Relaxed crystal structures

Li2GeO3 (Cmc21), relaxed in HSE06:
{"group": "Cmc2_1", "cell": {"a": 9.602, "b": 5.461, "c": 4.862}, "sites": [["Li", "8b", 0.1767, 0.1564, 0], ["Ge", "4a", 0, 0.3214, 0.4884], ["O", "4a", 0, 0.3676, 0.8571], ["O", "8b", 0.1527, 0.1818, 0.3957]]}
